Relaxed surfaces of MgCdS2 (Pna21)

Miller indices refer to the conventional cell with roughly a = 7.1 Å, b = 8.2 Å, c = 6.6 Å. A slab's termination, or an adsorbate's site, needn't be the most stable one. Unless it was free, the lattice is the bulk crystal's, which may come from another functional.

A (010) slab (8 Cd, 8 Mg and 16 S atoms), relaxed in r2SCAN:
32
Lattice="6.6258 0 0 0 7.0864 0 0 0 28.794" pbc="T T F"
S 5.891 6.565 7.081
S 2.474 3.976 7.171
Mg 0.214 4.463 7.635
Cd 3.56 6.11 7.681
Cd 6.585 0.624 9.204
Mg 3.261 2.933 9.206
S 5.732 3.034 9.239
S 2.524 0.601 9.362
S 2.521 4.165 11.233
Cd 6.588 4.161 11.373
Mg 3.273 6.501 11.372
S 5.73 6.563 11.357
Cd 3.266 2.944 13.336
S 2.406 0.546 13.35
Mg 6.579 0.587 13.361
S 5.821 2.915 13.443
S 2.406 4.09 15.444
Mg 6.579 4.13 15.433
S 5.821 6.458 15.351
Cd 3.266 6.488 15.458
Cd 6.588 0.618 17.421
Mg 3.273 2.958 17.422
S 5.73 3.02 17.437
S 2.521 0.622 17.561
S 2.524 4.144 19.432
Cd 6.585 4.167 19.59
Mg 3.261 6.476 19.588
S 5.732 6.577 19.555
Cd 3.56 2.566 21.113
Mg 0.214 0.92 21.159
S 2.474 0.432 21.623
S 5.891 3.022 21.713

A (100) slab (8 Cd, 8 Mg and 16 S atoms), relaxed in r2SCAN:
32
Lattice="6.6258 0 0 0 8.1749 0 0 0 26.272" pbc="T T F"
S 5.948 7.099 7.046
S 5.829 3.127 7.111
Mg 3.588 3.066 7.733
Cd 3.655 7.139 7.781
Cd 6.542 1.031 8.269
Mg 6.57 5.106 8.276
S 2.424 5.056 8.414
S 2.51 1.064 8.513
S 5.811 5.166 10.664
S 5.704 0.973 10.753
Mg 3.258 1.027 10.864
Cd 3.265 5.102 10.859
Cd 6.541 3.069 11.904
Mg 6.548 7.158 11.885
S 2.475 3.012 12.05
S 2.378 7.206 11.955
S 5.788 7.099 14.222
S 5.691 3.119 14.317
Mg 3.235 3.07 14.387
Cd 3.228 7.157 14.368
Cd 6.578 1.014 15.413
Mg 6.571 5.114 15.408
S 2.391 5.06 15.519
S 2.498 1.079 15.608
S 5.823 5.151 17.759
S 5.737 0.968 17.858
Mg 3.257 1.018 17.996
Cd 3.23 5.119 18.003
Cd 0.342 3.052 18.491
Mg 0.275 7.154 18.539
S 2.635 3.012 19.226
S 2.516 7.214 19.161

A (110) slab (8 Cd, 8 Mg and 16 S atoms), relaxed in r2SCAN with the first 12 atoms held:
32
Lattice="6.6258 0 0 0 10.8188 0 0 0 24.1941" pbc="T T F"
S 5.87 1.953 10.24
Cd 3.315 1.927 10.299
Cd 0.002 8.127 11.211
S 2.557 8.189 11.194
S 5.87 5.736 11.649
Cd 3.315 5.798 11.633
Cd 0.002 1.179 12.545
S 2.557 1.154 12.603
Mg 3.313 9.675 12.987
S 5.763 9.659 13.054
Mg 0 5.03 13.87
S 2.45 4.962 13.876
S 2.658 7.454 7.158
S 5.839 4.888 7.616
Cd 0.321 7.062 7.699
Mg 3.578 5.448 7.987
S 2.556 0.43 8.433
Mg 0.282 0.252 8.917
Mg 3.285 9.007 8.92
S 5.78 8.951 8.937
Mg 6.617 4.245 9.811
S 2.458 4.289 9.785
S 5.775 2.768 14.326
Mg 3.314 2.723 14.368
Cd 3.637 6.727 15.178
S 2.459 8.926 15.164
Mg 6.602 8.777 15.26
S 5.979 6.49 15.683
Cd 0.308 1.489 16.176
Cd 3.653 10.728 16.501
S 2.628 2.125 16.613
S 5.965 10.256 17.09

A (120) slab (12 Cd, 12 Mg and 24 S atoms), relaxed in r2SCAN:
48
Lattice="6.6258 0 0 0 16.3615 0 0 0 22.7808" pbc="T T F"
S 2.482 -0.001 7.009
S 2.601 4.168 7.066
S 2.484 12.188 7.115
S 2.613 8.187 7.182
Mg 0.25 12.268 7.768
Mg 0.27 16.355 7.76
Cd 0.328 4.102 7.857
Cd 0.314 8.197 7.877
Cd 3.223 2.043 8.246
Cd 3.202 14.302 8.24
Mg 3.242 6.146 8.302
Mg 3.234 10.233 8.305
S 5.807 14.317 8.428
S 5.802 1.99 8.544
S 5.712 10.29 8.49
S 5.703 6.144 8.593
S 2.352 6.11 10.647
S 2.363 1.986 10.728
S 2.464 10.293 10.694
S 2.474 14.341 10.767
Mg 6.538 2.036 10.91
Mg 6.53 6.115 10.924
Cd 6.539 10.251 10.944
Cd 6.545 14.348 10.912
Cd 3.226 8.165 11.837
Mg 3.225 0.018 11.87
Cd 3.232 4.068 11.869
Mg 3.217 12.3 11.857
S 5.787 4.075 12.014
S 5.676 0.068 12.053
S 5.777 8.123 12.087
S 5.665 12.305 12.134
S 2.489 0.064 14.237
S 2.39 12.272 14.187
S 2.399 8.125 14.29
S 2.494 4.098 14.353
Cd 6.536 0.011 14.535
Cd 6.515 4.114 14.541
Mg 6.547 8.183 14.476
Mg 6.555 12.27 14.478
Cd 3.627 10.218 14.904
Cd 3.641 14.313 14.924
Mg 3.583 2.06 15.021
Mg 3.563 6.148 15.012
S 5.926 10.229 15.599
S 5.797 6.227 15.666
S 5.914 14.247 15.715
S 5.795 2.055 15.772

A (210) slab (16 Cd, 16 Mg and 32 S atoms), relaxed in r2SCAN with the first 24 atoms held:
64
Lattice="6.6258 0 0 0 17.8194 0 0 0 26.8299" pbc="T T F"
S 5.87 13.308 11.233
Cd 3.315 13.372 11.235
Cd 0.002 15.72 11.533
S 2.557 15.784 11.535
S 5.87 2.622 12.002
Cd 3.315 2.58 12.051
Mg 0 4.929 12.327
S 2.45 4.964 12.268
Mg 3.313 9.624 12.881
S 5.763 9.691 12.895
S 2.45 11.9 13.124
Mg 0 11.967 13.138
Mg 3.313 16.662 13.692
S 5.763 16.627 13.751
S 2.557 1.15 14.016
Cd 0.002 1.192 13.968
S 5.87 5.807 14.484
Cd 3.315 5.871 14.486
Cd 0.002 8.22 14.783
S 2.557 8.283 14.786
Cd 3.315 12.899 15.302
S 5.87 12.941 15.253
S 2.45 15.283 15.519
Mg 0 15.248 15.578
S 5.831 13.694 7.142
S 2.618 16.268 7.443
Mg 3.571 14.119 7.623
S 5.931 2.91 7.886
Cd 0.269 15.763 7.881
S 2.616 5.597 8.209
Cd 3.599 3.367 8.46
S 5.946 10.036 8.621
Cd 0.288 5.01 8.677
Mg 6.572 12.34 9.015
S 2.435 12.471 8.995
Cd 3.621 10.281 9.237
Mg 3.299 17.144 9.586
S 5.763 17.176 9.643
Mg 6.613 1.646 9.838
S 2.452 1.608 9.866
Mg 3.31 6.353 10.402
S 5.771 6.319 10.506
Cd 6.601 8.748 10.652
S 2.54 8.657 10.781
S 5.755 2.188 16.138
Mg 3.299 2.077 16.191
S 2.457 4.391 16.372
Mg 6.621 4.468 16.433
S 5.756 9.115 17.003
Mg 3.285 9.164 16.993
S 2.546 11.489 17.268
Cd 6.592 11.514 17.283
Cd 0.309 0.541 17.581
S 5.845 16.114 17.742
Cd 3.235 16.27 17.814
Cd 3.573 5.801 18.143
S 2.635 0.856 18.162
Mg 0.231 7.484 18.403
S 5.929 5.321 18.584
S 2.506 7.877 18.886
Mg 3.55 12.816 19.02
Mg 0.254 14.501 19.228
S 5.826 12.406 19.499
S 2.527 14.811 19.744

A (320) slab (20 Cd, 20 Mg and 40 S atoms), relaxed in r2SCAN:
80
Lattice="6.6258 0 0 0 28.3254 0 0 0 22.6947" pbc="T T F"
S 5.876 18.121 7.12
S 2.564 20.855 7.128
S 5.87 25.335 7.075
S 2.447 27.915 7.066
S 5.759 4.081 7.174
S 2.447 6.515 7.155
S 5.76 11.023 7.225
S 2.562 13.625 7.22
Cd 3.552 18.671 7.641
Cd 3.529 25.786 7.636
Mg 0.196 27.437 7.612
Mg 3.479 4.453 7.664
Mg 0.169 6.151 7.661
Mg 3.493 11.501 7.667
Cd 0.212 13.169 7.701
Cd 0.244 20.296 7.653
Cd 3.214 0.606 9.239
Mg 3.247 14.766 9.238
S 2.406 17.076 9.234
Mg 6.566 17.085 9.203
Mg 3.249 21.895 9.208
Cd 6.551 24.22 9.223
S 5.794 0.504 9.299
Cd 6.522 2.957 9.284
Cd 3.215 7.638 9.267
S 5.798 7.636 9.283
Mg 6.538 9.98 9.265
S 2.385 10.057 9.254
S 5.714 14.785 9.286
S 5.712 21.812 9.309
S 2.498 24.23 9.333
S 2.478 3.05 9.353
S 5.822 18.311 11.231
S 2.397 20.733 11.226
S 5.819 11.117 11.348
Cd 3.253 11.224 11.346
Cd 6.566 13.57 11.348
S 2.506 13.676 11.347
Cd 3.254 18.323 11.282
Mg 6.56 20.661 11.289
Mg 3.245 25.393 11.348
S 2.396 27.699 11.343
Mg 6.558 27.726 11.347
Mg 3.247 4.132 11.405
Cd 6.567 6.471 11.413
S 5.709 25.42 11.352
S 5.71 4.061 11.469
S 2.509 6.482 11.464
S 5.791 21.743 13.342
S 5.811 0.563 13.362
S 2.399 2.981 13.385
S 2.402 10.008 13.408
S 5.698 14.736 13.441
Mg 3.225 14.813 13.43
S 2.485 17.157 13.411
Cd 6.528 17.155 13.428
Cd 3.209 21.836 13.41
S 2.481 24.289 13.396
Cd 3.238 0.573 13.472
Mg 6.562 2.898 13.487
Mg 3.253 7.708 13.492
S 5.719 7.718 13.461
Mg 6.56 10.027 13.457
Cd 6.527 24.187 13.456
Cd 3.557 4.497 15.042
Cd 3.525 11.624 14.994
Mg 0.18 13.292 15.028
Mg 3.482 18.642 15.034
Mg 0.166 20.34 15.031
Cd 0.239 6.122 15.054
Mg 3.509 25.682 15.082
Cd 0.216 27.333 15.059
S 5.875 11.168 15.474
S 2.447 13.77 15.47
S 5.759 18.278 15.54
S 2.446 20.712 15.52
S 5.877 3.938 15.567
S 2.564 6.672 15.575
S 5.76 25.204 15.629
S 2.557 27.783 15.62

A (110) slab (16 Cd, 16 Mg and 32 S atoms), relaxed in r2SCAN:
64
Lattice="6.6258 0 0 0 21.6376 0 0 0 25.5448" pbc="T T F"
S 2.58 19.078 7.062
S 5.873 16.402 7.592
Cd 0.281 18.618 7.721
Cd 3.556 17.053 8.028
S 2.601 1.229 8.438
S 2.553 12.044 8.501
Mg 3.236 20.587 8.854
Cd 0.284 0.971 9.028
S 5.758 9.497 9.003
Cd 0.21 11.693 9.1
S 5.708 20.425 9.052
Mg 3.486 10.038 9.331
S 2.456 5.01 9.65
Mg 6.562 15.763 9.821
S 2.398 15.799 9.893
Mg 3.213 2.773 10.192
S 5.7 2.768 10.291
Mg 0.217 4.885 10.313
Mg 3.244 13.529 10.272
S 5.706 13.542 10.397
S 2.372 19.737 11.049
Mg 6.54 8.847 11.198
S 2.39 8.892 11.153
Mg 6.544 19.672 11.251
Cd 3.247 6.473 11.483
S 5.788 17.365 11.555
S 5.808 6.558 11.672
Cd 3.224 17.417 11.691
S 2.491 2.074 12.486
S 2.476 12.835 12.536
Cd 6.557 1.942 12.57
Cd 6.534 12.732 12.684
Cd 3.221 21.295 12.861
Cd 3.244 10.447 12.974
S 5.789 21.192 13.009
S 5.804 10.316 13.059
S 2.495 5.832 13.873
Cd 6.537 16.61 13.854
S 2.475 16.662 13.99
Cd 6.56 5.916 14.062
Mg 3.227 3.543 14.347
Mg 3.231 14.355 14.294
S 5.702 3.498 14.392
S 5.685 14.29 14.496
S 2.393 20.485 15.148
Mg 3.53 7.505 15.232
S 2.387 9.621 15.254
Mg 6.557 20.498 15.273
Mg 6.526 9.616 15.353
S 5.711 18.228 15.651
Mg 3.249 18.264 15.724
S 5.768 7.38 15.895
Mg 0.173 2.352 16.213
Cd 3.523 0.697 16.445
S 2.445 2.893 16.542
Cd 3.597 11.419 16.517
S 2.395 13.602 16.493
Mg 6.549 13.44 16.691
S 5.866 0.346 17.043
S 5.914 11.161 17.107
Cd 0.243 16.974 17.517
Cd 3.594 15.409 17.824
S 2.56 17.625 17.953
S 5.893 14.949 18.483

A (210) slab (32 Cd, 32 Mg and 64 S atoms), relaxed in r2SCAN:
128
Lattice="6.6258 0 0 0 35.6389 0 0 0 27.6411" pbc="T T F"
S 5.792 32.099 7.054
S 2.467 34.502 7.335
Mg 3.529 32.41 7.612
Mg 0.193 34.081 7.813
S 5.777 3.382 7.899
S 5.791 21.204 7.926
S 2.575 5.956 8.219
S 2.573 23.769 8.267
Mg 3.516 3.798 8.431
Mg 3.535 21.62 8.442
S 5.885 28.217 8.633
Cd 0.229 5.443 8.671
S 5.891 10.423 8.684
Cd 0.221 23.264 8.706
S 2.576 13.11 9.02
Cd 6.517 30.617 8.953
S 2.488 30.814 9.114
Cd 3.566 10.881 9.292
Cd 3.582 28.571 9.29
S 5.888 17.521 9.413
Cd 0.255 12.508 9.51
Cd 3.24 35.422 9.534
S 5.818 35.399 9.573
Mg 6.563 2.09 9.781
S 2.406 2.173 9.835
Mg 6.539 19.823 9.774
S 2.398 19.986 9.829
Cd 3.582 17.799 10.099
Mg 3.266 6.845 10.353
Mg 3.264 24.649 10.401
S 5.73 6.843 10.45
S 5.726 24.686 10.467
Mg 6.584 9.133 10.612
Mg 6.572 26.998 10.594
S 2.422 9.122 10.698
S 2.398 26.922 10.734
Mg 3.278 13.879 11.203
S 5.704 31.603 11.248
S 5.734 13.812 11.343
Mg 3.249 31.708 11.29
Cd 6.573 16.236 11.434
S 2.503 16.169 11.643
S 2.498 34.012 11.578
Cd 6.563 33.978 11.561
S 5.816 2.992 11.967
S 5.813 20.781 11.983
Cd 3.257 3.055 12.086
Cd 3.255 20.916 12.087
S 2.51 5.489 12.293
Cd 6.576 5.402 12.383
Cd 6.555 23.199 12.366
S 2.493 23.319 12.353
S 5.827 10.123 12.764
S 5.796 27.941 12.75
Cd 3.265 10.07 12.919
Cd 3.248 27.891 12.946
S 2.406 12.476 13.049
Mg 6.546 30.249 13.102
S 2.379 30.288 13.075
Mg 6.573 12.431 13.189
S 5.708 17.176 13.676
Mg 3.238 34.954 13.718
S 5.699 35.011 13.715
Mg 3.259 17.111 13.778
Mg 6.572 1.662 13.863
S 2.386 19.401 13.926
Mg 6.551 19.458 13.923
S 2.395 1.597 13.965
Mg 3.26 6.342 14.452
Mg 3.233 24.163 14.539
S 5.719 6.297 14.592
S 5.692 24.124 14.566
Cd 6.578 8.703 14.722
Cd 6.561 26.521 14.695
S 2.514 8.65 14.877
S 2.483 26.471 14.891
S 5.823 13.284 15.348
Cd 3.263 13.371 15.258
S 5.806 31.093 15.288
Cd 3.242 31.213 15.275
Cd 6.57 15.718 15.555
Cd 6.568 33.496 15.554
S 2.503 15.781 15.674
S 2.5 33.631 15.658
S 5.816 2.604 15.998
Cd 3.25 20.434 16.08
S 5.811 20.4 16.063
Cd 3.26 2.537 16.207
S 2.422 4.961 16.298
Mg 6.591 4.894 16.438
Mg 6.562 22.704 16.351
S 2.391 22.809 16.393
S 5.734 9.651 16.943
S 5.711 27.49 16.907
Mg 3.271 9.64 17.029
Mg 3.259 27.414 17.047
S 2.417 11.93 17.191
S 2.413 29.726 17.174
Mg 6.577 29.763 17.24
Mg 6.579 11.928 17.288
Cd 0.269 0.974 17.542
S 5.718 16.6 17.806
S 5.711 34.426 17.812
Mg 3.25 16.684 17.86
Mg 3.226 34.589 17.867
Cd 3.567 6.265 18.131
S 2.505 19.013 18.068
Cd 6.553 18.99 18.107
S 2.575 1.252 18.228
Cd 0.254 7.892 18.35
Cd 0.269 25.841 18.351
S 5.801 23.598 18.527
S 5.889 5.663 18.621
Cd 3.204 23.795 18.688
Cd 3.534 31.148 18.935
S 2.578 8.35 18.957
Cd 3.542 13.33 18.97
S 2.572 26.195 19.008
Mg 0.203 14.975 19.21
Mg 0.222 32.792 19.199
S 5.888 12.817 19.422
S 5.886 30.643 19.375
S 2.464 15.391 19.742
S 2.478 33.208 19.715
Mg 3.505 20.331 19.828
Mg 0.216 22.002 20.029
S 5.78 19.91 20.306
S 2.479 22.313 20.587
